Relaxed structures: P4mm BaTiO3(110) on Imma Ca3GeO(121)

3 cells of BaTiO3(110) on 1 of Ca3GeO(121), with [1-1-1] along [1-11]; the film is strained by −3.6% and −4.7% in the plane and +3.0% along its normal. The learned potential PET-MAD placed the film on the substrate, for up to three pairs of terminations. DFT then relaxed up to 6 Å on each side of the interface, with the rest of the substrate held and the rest of the film rigid, and the same atoms of each slab alone.

The interface (21 Ba, 42 Ca, 14 Ge, 77 O and 21 Ti atoms), relaxed in r2SCAN+rVV10:
175
Lattice="6.6461 0 0 -0.0313 9.4113 0 0 0 57.6" pbc="T T F"
Ca 2.297 4.643 6.904
Ca 4.377 9.365 6.903
Ca 6.579 6.981 8.049
Ca 0.107 2.274 8.129
O 0.316 4.644 8.096
O 6.353 9.334 8.09
Ge 3.337 2.275 8.256
Ge 3.364 6.976 8.277
Ca 4.92 4.598 9.528
Ca 1.767 9.238 9.527
Ca 1.558 4.779 10.013
Ca 5.13 9.374 10.018
Ca 3.22 2.295 11.338
Ge 0.037 2.292 11.434
Ge 0.017 7.008 11.439
O 3.377 4.636 11.46
Ca 3.469 7.001 11.528
O 3.302 9.364 11.46
Ca 5.152 4.454 12.946
Ca 1.525 9.361 12.943
Ca 4.88 0.153 13.231
Ca 1.83 4.657 13.233
Ca 6.513 7.014 14.605
O 0.019 4.662 14.75
Ge 3.339 7.008 14.745
O 0.004 9.367 14.75
Ge 3.346 2.315 14.754
Ca 0.172 2.309 14.895
Ca 4.855 4.667 16.266
Ca 1.804 9.17 16.269
Ca 1.533 4.869 16.554
Ca 5.129 9.373 16.557
Ca 3.197 2.319 17.928
Ge 0.023 2.313 18.068
O 3.334 4.673 18.073
Ge -0.002 7.032 18.077
O 3.318 9.378 18.073
Ca 3.471 7.026 18.218
Ca 5.134 4.476 19.592
Ca 1.507 9.383 19.589
Ca 4.863 0.175 19.877
Ca 1.813 4.679 19.88
Ca 6.495 7.036 21.251
Ge 3.328 2.337 21.4
O 0.002 4.684 21.396
Ge 3.321 7.03 21.391
O -0.014 9.389 21.396
Ca 0.154 2.331 21.541
Ca 4.837 4.689 22.912
Ca 1.787 9.192 22.915
Ca 1.515 4.891 23.2
Ca 5.111 9.395 23.203
Ca 3.223 2.36 24.526
O 3.357 0.028 24.645
Ge -0.003 2.368 24.596
Ge -0.011 7.075 24.605
O 3.309 4.668 24.676
Ca 3.406 7.041 24.789
Ca 1.585 0.204 26.207
Ca 5.082 4.434 26.285
Ca 4.961 0.25 26.64
Ca 1.707 4.52 26.78
Ge 3.502 7.071 27.634
Ca 6.587 7.093 27.701
O 0.197 9.359 27.908
O 6.45 4.817 28.025
Ge 3.27 2.309 28.122
Ca 0.013 2.126 28.967
Ca 4.563 4.967 29.446
Ca 2.247 9.089 29.36
O 0.633 0.432 30.715
O 5.469 3.281 30.66
O 2.705 6.269 30.832
O 2.869 8.838 31.735
O 5.111 5.691 31.776
Ba 5.013 0.926 32.012
Ba 2.776 4.008 32.113
Ti 3.718 7.089 32.084
Ba 0.521 7.219 32.068
Ti 1.586 0.882 32.241
Ti 6.048 3.995 32.244
O 0.708 2.564 32.27
O 0.59 4.943 33.419
O 4.996 7.997 33.435
O 0.625 0.086 33.523
O 2.885 1.642 33.474
O 4.976 3.316 33.506
O 2.811 6.448 33.53
O 5.036 0.927 34.926
O 2.768 4.042 34.895
O 0.555 7.192 34.932
Ti 1.627 5.6 35.043
Ba 4.969 5.627 35.032
Ba 2.76 8.741 35.036
Ti 6.019 8.71 35.025
Ti 3.846 2.438 35.057
Ba 0.557 2.469 35.055
O 0.567 0.119 36.44
O 2.787 1.691 36.398
O 4.979 3.264 36.433
O 0.555 4.827 36.382
O 2.757 6.385 36.441
O 4.972 7.964 36.394
Ti 1.588 0.876 37.909
Ba 4.969 0.897 37.912
O 0.601 2.487 37.917
Ba 2.743 4.034 37.912
Ti 6.009 4.013 37.909
O 5.021 5.624 37.917
Ba 0.517 7.171 37.912
Ti 3.783 7.15 37.909
O 2.795 8.761 37.917
O 0.593 0.129 39.337
O 5.013 3.266 39.337
O 2.787 6.403 39.337
O 2.802 1.698 39.391
O 0.576 4.835 39.391
O 4.996 7.972 39.391
O 5.037 0.918 40.813
Ti 3.799 2.445 40.806
Ba 0.533 2.466 40.809
O 2.811 4.055 40.813
Ti 1.573 5.582 40.806
Ba 4.953 5.603 40.809
O 0.585 7.193 40.813
Ba 2.727 8.74 40.809
Ti 5.993 8.719 40.806
O 2.803 1.697 42.234
O 0.577 4.834 42.234
O 4.997 7.971 42.234
O 0.592 0.13 42.288
O 5.012 3.267 42.288
O 2.786 6.404 42.288
Ti 1.588 0.876 43.702
Ba 4.969 0.897 43.705
O 0.601 2.487 43.71
Ba 2.743 4.034 43.705
Ti 6.009 4.013 43.702
O 5.021 5.624 43.71
Ba 0.517 7.171 43.705
Ti 3.783 7.15 43.702
O 2.795 8.761 43.71
O 0.593 0.129 45.131
O 5.013 3.266 45.131
O 2.787 6.403 45.131
O 2.802 1.698 45.185
O 0.576 4.835 45.185
O 4.996 7.972 45.185
O 5.027 0.92 46.61
Ti 3.795 2.415 46.62
Ba 0.541 2.46 46.567
O 2.802 4.057 46.61
Ti 1.569 5.552 46.62
Ba 4.962 5.597 46.567
O 0.576 7.194 46.61
Ba 2.736 8.734 46.567
Ti 5.99 8.689 46.62
O 0.592 0.133 48.02
O 5.012 3.27 48.02
O 2.787 6.407 48.02
O 2.845 1.732 48.071
O 0.619 4.869 48.071
O 5.04 8.006 48.071
Ti 1.515 0.789 49.418
Ti 5.935 3.926 49.418
Ti 3.709 7.063 49.418
O 0.693 2.565 49.55
O 5.113 5.702 49.55
O 2.888 8.839 49.55
Ba 5 0.904 49.67
Ba 2.774 4.041 49.67
Ba 0.548 7.178 49.67
O 0.552 0.107 50.718
O 4.973 3.245 50.718
O 2.747 6.382 50.718

The strained slab of P4mm BaTiO3(110) alone (21 Ba, 63 O and 21 Ti atoms), relaxed in r2SCAN+rVV10:
105
Lattice="6.6461 0 0 -0.0313 9.4113 0 0 0 33.6" pbc="T T F"
O 0.551 0.133 6.9
O 4.971 3.27 6.9
O 2.744 6.406 6.9
Ba 5.002 0.934 7.948
Ba 2.776 4.07 7.949
Ba 0.55 7.208 7.949
O 0.694 2.592 8.068
O 5.114 5.729 8.067
O 2.888 8.866 8.067
Ti 1.52 0.82 8.188
Ti 5.94 3.957 8.188
Ti 3.713 7.094 8.188
O 2.852 1.764 9.534
O 0.626 4.902 9.534
O 5.046 8.039 9.535
O 0.6 0.166 9.597
O 5.02 3.304 9.597
O 2.794 6.441 9.598
O 5.032 0.953 11.003
Ti 3.805 2.446 10.995
Ba 0.551 2.493 11.027
O 2.805 4.09 11.003
Ti 1.579 5.583 10.995
Ba 4.971 5.63 11.027
O 0.58 7.227 11.003
Ti 5.999 8.72 10.995
Ba 2.745 8.767 11.027
O 2.797 1.723 12.416
O 0.571 4.86 12.416
O 4.991 7.997 12.416
O 0.594 0.16 12.486
O 5.015 3.297 12.486
O 2.789 6.434 12.486
Ti 1.592 0.902 13.899
Ba 4.973 0.924 13.902
O 0.605 2.513 13.906
Ti 6.013 4.04 13.899
Ba 2.747 4.061 13.902
O 5.025 5.65 13.906
Ba 0.521 7.198 13.902
Ti 3.787 7.177 13.899
O 2.799 8.787 13.906
O 0.597 0.155 15.327
O 5.017 3.292 15.327
O 2.791 6.429 15.327
O 2.806 1.724 15.381
O 0.58 4.862 15.381
O 5 7.999 15.381
O 5.041 0.945 16.803
Ba 0.537 2.492 16.798
Ti 3.803 2.471 16.795
O 2.815 4.082 16.803
Ti 1.577 5.608 16.795
Ba 4.957 5.629 16.798
O 0.589 7.219 16.803
Ti 5.997 8.745 16.795
Ba 2.731 8.766 16.798
O 2.807 1.724 18.224
O 0.581 4.861 18.224
O 5.001 7.998 18.224
O 0.596 0.156 18.278
O 5.016 3.293 18.278
O 2.79 6.43 18.278
Ti 1.592 0.902 19.692
Ba 4.973 0.924 19.695
O 0.605 2.513 19.699
Ti 6.013 4.04 19.692
Ba 2.747 4.061 19.695
O 5.025 5.65 19.699
Ba 0.521 7.198 19.695
Ti 3.787 7.177 19.692
O 2.799 8.787 19.699
O 0.597 0.155 21.12
O 5.017 3.292 21.12
O 2.791 6.429 21.12
O 2.806 1.724 21.174
O 0.58 4.862 21.174
O 5 7.999 21.174
O 5.031 0.947 22.599
Ti 3.799 2.441 22.61
Ba 0.545 2.486 22.557
O 2.805 4.084 22.599
Ti 1.573 5.579 22.61
Ba 4.966 5.623 22.557
O 0.58 7.221 22.599
Ti 5.994 8.716 22.61
Ba 2.74 8.761 22.557
O 0.596 0.159 24.009
O 5.016 3.296 24.009
O 2.79 6.434 24.009
O 2.849 1.758 24.06
O 0.623 4.895 24.06
O 5.043 8.033 24.06
Ti 1.519 0.815 25.407
Ti 5.939 3.952 25.407
Ti 3.713 7.089 25.407
O 0.697 2.591 25.539
O 5.117 5.728 25.539
O 2.892 8.866 25.539
Ba 5.004 0.931 25.66
Ba 2.778 4.068 25.66
Ba 0.552 7.205 25.66
O 0.556 0.134 26.708
O 4.977 3.271 26.708
O 2.751 6.408 26.708

The interface (21 Ba, 42 Ca, 14 Ge, 77 O and 21 Ti atoms), relaxed in r2SCAN+rVV10:
175
Lattice="6.6461 0 0 -0.0313 9.4113 0 0 0 57.6" pbc="T T F"
Ca 4.326 4.63 6.749
Ca 2.362 9.367 6.755
O 6.334 4.663 7.92
Ca 6.579 7.018 7.858
O 0.344 9.347 7.925
Ca 0.116 2.31 7.969
Ge 3.347 2.308 8.177
Ge 3.367 7.012 8.185
Ca 1.698 4.777 9.56
Ca 4.995 9.402 9.567
Ca 5.053 4.633 9.779
Ca 1.639 9.182 9.773
Ge 0.026 2.267 11.323
Ca 3.207 2.303 11.25
Ge 0.028 6.973 11.331
O 3.351 4.644 11.371
O 3.327 9.364 11.373
Ca 3.479 7.009 11.46
Ca 5.152 4.454 12.855
Ca 1.525 9.361 12.852
Ca 4.88 0.153 13.14
Ca 1.83 4.657 13.143
Ca 6.513 7.014 14.514
Ge 3.346 2.315 14.664
O 0.019 4.662 14.659
Ge 3.339 7.008 14.655
O 0.004 9.367 14.659
Ca 0.172 2.309 14.804
Ca 4.855 4.667 16.175
Ca 1.804 9.17 16.178
Ca 1.533 4.869 16.463
Ca 5.129 9.373 16.466
Ca 3.197 2.319 17.837
Ge 0.023 2.313 17.978
O 3.334 4.673 17.982
Ge -0.002 7.032 17.987
O 3.318 9.378 17.982
Ca 3.471 7.026 18.127
Ca 5.134 4.476 19.501
Ca 1.507 9.383 19.498
Ca 4.863 0.175 19.786
Ca 1.813 4.679 19.789
Ca 6.495 7.036 21.16
Ge 3.328 2.337 21.31
O 0.002 4.684 21.305
Ge 3.321 7.03 21.301
O -0.014 9.389 21.305
Ca 0.154 2.331 21.451
Ca 4.837 4.689 22.821
Ca 1.787 9.192 22.824
Ca 1.515 4.891 23.109
Ca 5.111 9.395 23.112
Ge -0.007 2.369 24.589
Ca 3.196 2.353 24.572
O 3.296 4.731 24.577
Ge -0.015 7.083 24.559
O 3.317 9.368 24.576
Ca 3.453 7.033 24.698
Ca 5.082 0.051 26.157
Ca 1.632 4.835 26.305
Ca 1.613 9.235 26.435
Ca 4.974 4.67 26.509
Ge 3.273 2.424 27.583
Ge 3.285 7.005 27.855
O 6.403 0.024 27.97
Ca 0.175 2.333 28.013
O 0.158 4.669 27.983
Ca 6.453 7.039 28.483
Ca 4.282 0.127 29.019
Ca 1.825 4.897 29.601
O 0.054 6.313 30.677
O 1.802 3.076 30.981
O 4.098 9.285 31.105
O 2.148 5.454 31.981
Ba 1.921 0.688 32.14
Ba 4.229 6.919 32.062
O 4.221 2.316 32.186
O 6.446 8.59 32.202
Ba 6.299 3.824 32.253
Ti 0.78 6.897 32.295
Ti 2.896 3.687 32.373
Ti 5.152 0.588 32.457
O 2.017 7.723 33.538
O 6.393 1.514 33.617
O 4.134 4.621 33.639
O 6.407 6.134 33.57
O 1.913 3.057 33.719
O 4.163 9.325 33.782
O 1.923 0.659 35.066
O 6.348 3.812 35.086
O 4.153 6.945 35.084
Ti 0.76 2.193 35.211
Ba 4.114 2.232 35.212
Ti 5.164 5.329 35.194
Ba 1.902 5.373 35.179
Ti 2.972 8.466 35.192
Ba 6.341 8.479 35.182
O 6.344 1.432 36.55
O 4.121 4.584 36.549
O 1.901 7.708 36.538
O 1.901 3.005 36.602
O 6.332 6.145 36.585
O 4.095 9.275 36.604
Ba 1.889 0.644 38.068
Ti 5.155 0.623 38.065
O 4.167 2.234 38.072
Ti 2.929 3.76 38.065
Ba 6.309 3.781 38.068
O 1.941 5.371 38.072
Ti 0.703 6.897 38.065
Ba 4.083 6.918 38.068
O 6.362 8.508 38.072
O 6.368 1.445 39.547
O 1.933 3.013 39.493
O 4.143 4.582 39.547
O 6.354 6.15 39.493
O 1.917 7.719 39.547
O 4.128 9.287 39.493
O 1.957 0.665 40.969
Ti 0.719 2.192 40.961
Ba 4.099 2.213 40.964
O 6.378 3.803 40.969
Ti 5.139 5.329 40.961
Ba 1.873 5.35 40.964
O 4.152 6.94 40.969
Ti 2.913 8.466 40.961
Ba 6.294 8.487 40.964
O 6.369 1.444 42.389
O 1.932 3.014 42.444
O 4.144 4.581 42.389
O 6.353 6.151 42.444
O 1.918 7.719 42.389
O 4.127 9.288 42.444
Ba 1.889 0.644 43.861
Ti 5.155 0.623 43.858
O 4.167 2.234 43.865
Ti 2.929 3.76 43.858
Ba 6.309 3.781 43.861
O 1.941 5.371 43.865
Ti 0.703 6.897 43.858
Ba 4.083 6.918 43.861
O 6.362 8.508 43.865
O 6.368 1.445 45.34
O 1.933 3.013 45.286
O 4.143 4.582 45.34
O 6.354 6.15 45.286
O 1.917 7.719 45.34
O 4.128 9.287 45.286
Ba 4.108 2.207 46.722
Ba 1.882 5.344 46.722
Ba 6.302 8.481 46.722
O 1.948 0.667 46.765
Ti 0.716 2.162 46.775
O 6.368 3.804 46.765
Ti 5.136 5.299 46.775
O 4.142 6.941 46.765
Ti 2.91 8.436 46.775
O 6.412 1.479 48.226
O 1.933 3.017 48.175
O 4.186 4.616 48.226
O 6.353 6.154 48.175
O 1.96 7.753 48.226
O 4.127 9.291 48.175
Ti 5.081 0.536 49.573
Ti 2.856 3.673 49.573
Ti 0.63 6.81 49.573
O 4.26 2.312 49.705
O 2.034 5.449 49.705
O 6.454 8.586 49.705
Ba 1.92 0.651 49.826
Ba 6.34 3.788 49.826
Ba 4.115 6.926 49.826
O 1.893 2.992 50.874
O 6.313 6.129 50.874
O 4.088 9.266 50.874
